Relaxed crystal structures

Mg8MoCd7Sn16As32 (P-4), relaxed in r2SCAN+rVV10:
{"group": "P-4", "cell": {"a": 12.139, "c": 11.964}, "sites": [["Mo", "1a", 0, 0, 0], ["Cd", "1c", 0.5, 0.5, 0], ["Cd", "2g", 0, 0.5, 0.0021], ["Cd", "4h", 0.2508, 0.2512, 0.4999], ["Sn", "1b", 0, 0, 0.5], ["Sn", "1d", 0.5, 0.5, 0.5], ["Sn", "2g", 0, 0.5, 0.5033], ["Sn", "4h", 0.247, 0.2488, 0.0028], ["Mg", "4h", 0.248, 0.0025, 0.2473], ["Mg", "4h", 0.2494, 0.5006, 0.2506], ["Sn", "4h", -0.0006, 0.2479, 0.2515], ["Sn", "4h", 0.501, 0.2506, 0.2489], ["As", "4h", 0.1155, 0.1173, 0.8833], ["As", "4h", 0.6261, 0.1255, 0.8708], ["As", "4h", 0.1259, 0.6251, 0.874], ["As", "4h", 0.627, 0.6291, 0.8748], ["As", "4h", 0.3765, 0.3769, 0.3727], ["As", "4h", 0.876, 0.377, 0.3753], ["As", "4h", 0.3736, 0.8765, 0.3707], ["As", "4h", 0.8747, 0.8767, 0.3752]]}

Mg8MoCd8Sn15As32 (P-4), relaxed in r2SCAN+rVV10:
{"group": "P-4", "cell": {"a": 12.161, "c": 11.897}, "sites": [["Cd", "1a", 0, 0, 0], ["Cd", "1c", 0.5, 0.5, 0], ["Cd", "2g", 0, 0.5, -0.0016], ["Cd", "4h", 0.2504, 0.2482, 0.4988], ["Mo", "1b", 0, 0, 0.5], ["Sn", "1d", 0.5, 0.5, 0.5], ["Sn", "2g", 0, 0.5, 0.4991], ["Sn", "4h", 0.2493, 0.2495, 0.0003], ["Mg", "4h", 0.2469, 0.0016, 0.2551], ["Mg", "4h", 0.2504, 0.5, 0.2494], ["Sn", "4h", -0.0002, 0.2493, 0.2501], ["Sn", "4h", 0.5006, 0.2487, 0.2499], ["As", "4h", 0.1249, 0.1273, 0.8728], ["As", "4h", 0.6259, 0.1261, 0.8736], ["As", "4h", 0.1247, 0.6284, 0.8718], ["As", "4h", 0.6266, 0.6265, 0.874], ["As", "4h", 0.3761, 0.3759, 0.3728], ["As", "4h", 0.8756, 0.3767, 0.373], ["As", "4h", 0.3753, 0.8767, 0.375], ["As", "4h", 0.8852, 0.8808, 0.3815]]}

Mg8MoCd8Sn15As31Se (P1), relaxed in r2SCAN+rVV10:
{"group": "P1", "cell": {"a": 12.154, "b": 12.163, "c": 11.928, "alpha": 89.91, "beta": 89.97, "gamma": 89.94}, "sites": [["Mo", "1a", -0.0025, -0.0006, 0.4989], ["Se", "1a", 0.8851, 0.8773, 0.38], ["As", "1a", 0.1144, 0.1171, 0.385], ["As", "1a", 0.8828, 0.1151, 0.6168], ["As", "1a", 0.1163, 0.8862, 0.6158], ["Cd", "1a", -0.0005, 0.0008, -0.0011], ["Cd", "1a", 0.4996, 0.5, -0.0002], ["Cd", "1a", 0.0011, 0.4981, -0.0049], ["Cd", "1a", 0.4999, -0.0001, 0.0041], ["Cd", "1a", 0.2507, 0.2469, 0.5], ["Cd", "1a", 0.7423, 0.7449, 0.5063], ["Cd", "1a", 0.2479, 0.752, 0.5019], ["Cd", "1a", 0.7535, 0.2511, 0.501], ["Sn", "1a", 0.4996, 0.499, 0.5], ["Sn", "1a", -0.0001, 0.4989, 0.4987], ["Sn", "1a", 0.4999, 0.0008, 0.5008], ["Sn", "1a", 0.2498, 0.2501, 0.0001], ["Sn", "1a", 0.7498, 0.7507, -0.0019], ["Sn", "1a", 0.2507, 0.7506, -0.0002], ["Sn", "1a", 0.75, 0.2484, 0.0007], ["Sn", "1a", 0.0034, 0.249, 0.2509], ["Sn", "1a", 0.002, 0.743, 0.2426], ["Sn", "1a", 0.2485, -0.0019, 0.7494], ["Sn", "1a", 0.7517, 0.0032, 0.7504], ["Sn", "1a", 0.5005, 0.2479, 0.25], ["Sn", "1a", 0.4993, 0.7515, 0.2501], ["Sn", "1a", 0.2492, 0.5001, 0.7497], ["Sn", "1a", 0.7513, 0.5001, 0.7502], ["Mg", "1a", 0.2457, 0.0018, 0.2565], ["Mg", "1a", 0.7533, -0.0009, 0.2544], ["Mg", "1a", 0.0027, 0.7548, 0.7454], ["Mg", "1a", -0.0007, 0.246, 0.7446], ["Mg", "1a", 0.2506, 0.5, 0.25], ["Mg", "1a", 0.7494, 0.4979, 0.249], ["Mg", "1a", 0.4996, 0.7504, 0.75], ["Mg", "1a", 0.5004, 0.2501, 0.7508], ["As", "1a", 0.1261, 0.1273, 0.8731], ["As", "1a", 0.8747, 0.8734, 0.8725], ["As", "1a", 0.1268, 0.8754, 0.1267], ["As", "1a", 0.8744, 0.1255, 0.1284], ["As", "1a", 0.6245, 0.126, 0.8756], ["As", "1a", 0.3756, 0.8743, 0.875], ["As", "1a", 0.127, 0.3757, 0.1255], ["As", "1a", 0.8713, 0.622, 0.122], ["As", "1a", 0.1254, 0.6293, 0.8715], ["As", "1a", 0.875, 0.3699, 0.8712], ["As", "1a", 0.6299, 0.8746, 0.1292], ["As", "1a", 0.3706, 0.1245, 0.1291], ["As", "1a", 0.6258, 0.6263, 0.873], ["As", "1a", 0.3739, 0.3739, 0.8734], ["As", "1a", 0.6257, 0.3729, 0.1259], ["As", "1a", 0.3739, 0.6265, 0.1268], ["As", "1a", 0.3759, 0.3749, 0.3733], ["As", "1a", 0.6236, 0.6225, 0.3715], ["As", "1a", 0.3761, 0.6245, 0.6261], ["As", "1a", 0.6247, 0.3758, 0.6269], ["As", "1a", 0.8766, 0.3766, 0.3719], ["As", "1a", 0.1247, 0.624, 0.3744], ["As", "1a", 0.3771, 0.1239, 0.6282], ["As", "1a", 0.6236, 0.8782, 0.6282], ["As", "1a", 0.3759, 0.8772, 0.3748], ["As", "1a", 0.626, 0.1234, 0.3756], ["As", "1a", 0.8789, 0.6245, 0.6264], ["As", "1a", 0.1239, 0.3756, 0.6253]]}

Mg8MoCd7AlSn15As32 (P-4), relaxed in r2SCAN+rVV10:
{"group": "P-4", "cell": {"a": 12.125, "c": 11.898}, "sites": [["Mo", "1a", 0, 0, 0], ["Cd", "1c", 0.5, 0.5, 0], ["Cd", "2g", 0, 0.5, -0.0007], ["Cd", "4h", 0.2535, 0.2553, 0.4967], ["Sn", "1b", 0, 0, 0.5], ["Al", "1d", 0.5, 0.5, 0.5], ["Sn", "2g", 0, 0.5, 0.5012], ["Sn", "4h", 0.2496, 0.2497, 0.0029], ["Mg", "4h", 0.2496, 0.0018, 0.2477], ["Mg", "4h", 0.2526, 0.4973, 0.2541], ["Sn", "4h", 0.0031, 0.2491, 0.2521], ["Sn", "4h", 0.499, 0.2542, 0.2533], ["As", "4h", 0.118, 0.1171, 0.8822], ["As", "4h", 0.6247, 0.1262, 0.8721], ["As", "4h", 0.1272, 0.6243, 0.872], ["As", "4h", 0.6263, 0.6289, 0.8729], ["As", "4h", 0.3836, 0.3838, 0.3802], ["As", "4h", 0.8749, 0.3752, 0.3738], ["As", "4h", 0.3745, 0.8759, 0.3718], ["As", "4h", 0.8733, 0.8771, 0.3757]]}

Mg8MoCd7Sn15BAs32 (P1), relaxed in r2SCAN+rVV10:
{"group": "P1", "cell": {"a": 12.104, "b": 12.106, "c": 11.762, "alpha": 89.91, "beta": 89.93, "gamma": 89.56}, "sites": [["B", "1a", 0.0042, 0.0039, 0.5039], ["As", "1a", 0.8978, 0.8956, 0.4106], ["As", "1a", 0.1058, 0.1013, 0.3971], ["As", "1a", 0.9016, 0.1062, 0.6054], ["As", "1a", 0.104, 0.898, 0.6057], ["Cd", "1a", 0.0015, 0.0015, -0.0011], ["Cd", "1a", 0.4999, 0.4986, -0.0018], ["Cd", "1a", 0, 0.5003, 0.0061], ["Cd", "1a", 0.5014, -0.0013, -0.0053], ["Cd", "1a", 0.2426, 0.2397, 0.4984], ["Mo", "1a", 0.7598, 0.758, 0.4854], ["Cd", "1a", 0.2412, 0.7579, 0.5056], ["Cd", "1a", 0.7605, 0.2426, 0.505], ["Sn", "1a", 0.496, 0.495, 0.5019], ["Sn", "1a", -0.0001, 0.502, 0.4941], ["Sn", "1a", 0.5026, -0.0021, 0.497], ["Sn", "1a", 0.2491, 0.2483, 0.0016], ["Sn", "1a", 0.7526, 0.7517, 0.0016], ["Sn", "1a", 0.2491, 0.7516, -0.0018], ["Sn", "1a", 0.7523, 0.2477, -0.0005], ["Sn", "1a", 0.0007, 0.2393, 0.2608], ["Sn", "1a", 0.0005, 0.7601, 0.2599], ["Sn", "1a", 0.2419, 0.0006, 0.7412], ["Sn", "1a", 0.7662, -0.0016, 0.7393], ["Sn", "1a", 0.4999, 0.2478, 0.2494], ["Sn", "1a", 0.5014, 0.751, 0.2501], ["Sn", "1a", 0.2481, 0.501, 0.7511], ["Sn", "1a", 0.7483, 0.5016, 0.7487], ["Mg", "1a", 0.2453, 0.004, 0.2601], ["Mg", "1a", 0.7577, -0.0058, 0.2631], ["Mg", "1a", 0.0025, 0.7576, 0.7366], ["Mg", "1a", -0.0028, 0.2468, 0.7414], ["Mg", "1a", 0.2502, 0.4983, 0.2478], ["Mg", "1a", 0.7484, 0.5029, 0.2518], ["Mg", "1a", 0.5029, 0.749, 0.7455], ["Mg", "1a", 0.5026, 0.2479, 0.752], ["As", "1a", 0.1246, 0.1297, 0.8713], ["As", "1a", 0.8799, 0.8704, 0.8735], ["As", "1a", 0.1287, 0.8783, 0.1293], ["As", "1a", 0.8732, 0.1218, 0.1307], ["As", "1a", 0.6345, 0.1213, 0.867], ["As", "1a", 0.3711, 0.8746, 0.8659], ["As", "1a", 0.1239, 0.3675, 0.1332], ["As", "1a", 0.8757, 0.6317, 0.1348], ["As", "1a", 0.1207, 0.6295, 0.8717], ["As", "1a", 0.8772, 0.374, 0.8721], ["As", "1a", 0.6301, 0.8777, 0.1301], ["As", "1a", 0.373, 0.1214, 0.1277], ["As", "1a", 0.6264, 0.6288, 0.8757], ["As", "1a", 0.3731, 0.372, 0.8737], ["As", "1a", 0.627, 0.3735, 0.1267], ["As", "1a", 0.3745, 0.6261, 0.1259], ["As", "1a", 0.3716, 0.3714, 0.3742], ["As", "1a", 0.6259, 0.628, 0.3861], ["As", "1a", 0.3735, 0.6257, 0.6262], ["As", "1a", 0.6262, 0.3723, 0.6265], ["As", "1a", 0.8743, 0.3762, 0.3725], ["As", "1a", 0.1276, 0.6254, 0.3723], ["As", "1a", 0.3804, 0.1221, 0.6275], ["As", "1a", 0.6373, 0.8671, 0.6163], ["As", "1a", 0.3754, 0.8751, 0.3752], ["As", "1a", 0.6272, 0.1244, 0.3751], ["As", "1a", 0.8682, 0.6332, 0.6156], ["As", "1a", 0.1219, 0.3785, 0.6251]]}

Mg8TcCd8Sn15As32 (P-4), relaxed in r2SCAN+rVV10:
{"group": "P-4", "cell": {"a": 12.152, "c": 11.889}, "sites": [["Cd", "1a", 0, 0, 0], ["Cd", "1c", 0.5, 0.5, 0], ["Cd", "2g", 0, 0.5, -0.0022], ["Cd", "4h", 0.2506, 0.247, 0.4994], ["Tc", "1b", 0, 0, 0.5], ["Sn", "1d", 0.5, 0.5, 0.5], ["Sn", "2g", 0, 0.5, 0.4986], ["Sn", "4h", 0.2491, 0.2496, 0.0002], ["Mg", "4h", 0.2464, 0.0007, 0.2558], ["Mg", "4h", 0.2501, 0.4999, 0.2488], ["Sn", "4h", 0.0007, 0.248, 0.2514], ["Sn", "4h", 0.5005, 0.2487, 0.2501], ["As", "4h", 0.125, 0.127, 0.8727], ["As", "4h", 0.626, 0.1256, 0.8737], ["As", "4h", 0.1245, 0.6291, 0.8711], ["As", "4h", 0.6267, 0.6263, 0.8739], ["As", "4h", 0.3755, 0.3758, 0.3728], ["As", "4h", 0.8758, 0.3768, 0.3724], ["As", "4h", 0.3753, 0.8766, 0.3755], ["As", "4h", 0.8876, 0.885, 0.3853]]}

Mg8MoCd7GaSn15As32 (P1), relaxed in r2SCAN+rVV10:
{"group": "P1", "cell": {"a": 12.127, "b": 12.123, "c": 11.899, "alpha": 89.98, "beta": 90, "gamma": 90.05}, "sites": [["Ga", "1a", -0.0007, 0.0004, 0.5052], ["As", "1a", 0.8766, 0.8741, 0.3915], ["As", "1a", 0.1149, 0.1135, 0.3805], ["As", "1a", 0.8829, 0.118, 0.6209], ["As", "1a", 0.1182, 0.8828, 0.6195], ["Cd", "1a", 0.0015, 0.0015, 0.0004], ["Cd", "1a", 0.4992, 0.499, 0.0002], ["Cd", "1a", 0.0018, 0.4995, 0.0018], ["Cd", "1a", 0.4996, 0.001, -0.0014], ["Cd", "1a", 0.2462, 0.245, 0.4966], ["Mo", "1a", 0.7524, 0.7515, 0.4978], ["Cd", "1a", 0.2463, 0.7528, 0.5019], ["Cd", "1a", 0.7536, 0.2476, 0.5039], ["Sn", "1a", 0.5014, 0.5009, 0.5024], ["Sn", "1a", -0.0014, 0.5018, 0.4973], ["Sn", "1a", 0.502, -0.0016, 0.4984], ["Sn", "1a", 0.2496, 0.2493, 0.0002], ["Sn", "1a", 0.7511, 0.751, 0.0008], ["Sn", "1a", 0.2501, 0.7506, -0.0011], ["Sn", "1a", 0.7508, 0.2491, 0.0006], ["Sn", "1a", 0.0019, 0.2459, 0.2535], ["Sn", "1a", -0.0025, 0.7509, 0.2521], ["Sn", "1a", 0.2473, -0.0009, 0.7465], ["Sn", "1a", 0.7579, -0.0006, 0.7488], ["Sn", "1a", 0.4997, 0.2498, 0.2503], ["Sn", "1a", 0.5018, 0.7543, 0.2487], ["Sn", "1a", 0.2495, 0.4989, 0.7495], ["Sn", "1a", 0.7473, 0.5025, 0.7521], ["Mg", "1a", 0.2474, 0.0023, 0.2538], ["Mg", "1a", 0.7517, -0.0033, 0.2575], ["Mg", "1a", 0.0028, 0.7541, 0.745], ["Mg", "1a", -0.0026, 0.2489, 0.7468], ["Mg", "1a", 0.2508, 0.4998, 0.2502], ["Mg", "1a", 0.7524, 0.5005, 0.2519], ["Mg", "1a", 0.5011, 0.749, 0.7473], ["Mg", "1a", 0.5006, 0.2489, 0.7497], ["As", "1a", 0.1256, 0.1277, 0.8717], ["As", "1a", 0.8778, 0.8717, 0.8747], ["As", "1a", 0.1266, 0.8748, 0.1279], ["As", "1a", 0.8732, 0.1237, 0.129], ["As", "1a", 0.628, 0.1245, 0.871], ["As", "1a", 0.3746, 0.8744, 0.8706], ["As", "1a", 0.1268, 0.3723, 0.1286], ["As", "1a", 0.8736, 0.6257, 0.1265], ["As", "1a", 0.1246, 0.6265, 0.8718], ["As", "1a", 0.8752, 0.375, 0.8731], ["As", "1a", 0.629, 0.8779, 0.1258], ["As", "1a", 0.3728, 0.1248, 0.1271], ["As", "1a", 0.6241, 0.6287, 0.8759], ["As", "1a", 0.3742, 0.3725, 0.8732], ["As", "1a", 0.6269, 0.375, 0.1274], ["As", "1a", 0.3749, 0.6265, 0.1272], ["As", "1a", 0.3766, 0.3769, 0.3749], ["As", "1a", 0.6332, 0.6333, 0.3813], ["As", "1a", 0.3747, 0.6249, 0.6259], ["As", "1a", 0.6251, 0.3758, 0.6275], ["As", "1a", 0.8758, 0.3745, 0.3733], ["As", "1a", 0.1246, 0.6243, 0.372], ["As", "1a", 0.3779, 0.1229, 0.6257], ["As", "1a", 0.6355, 0.8668, 0.618], ["As", "1a", 0.3755, 0.8761, 0.3734], ["As", "1a", 0.6251, 0.1253, 0.3742], ["As", "1a", 0.8673, 0.634, 0.6188], ["As", "1a", 0.1219, 0.3765, 0.6247]]}

MgCdSn2As4 (I-4), relaxed in HSEsol:
{"group": "I-4", "cell": {"a": 6.068, "c": 11.833}, "sites": [["Mg", "2a", 0, 0, 0], ["Cd", "2c", 0, 0.5, 0.25], ["Sn", "2b", 0, 0, 0.5], ["Sn", "2d", 0, 0.5, 0.75], ["As", "8g", 0.2477, 0.2534, 0.8761]]}
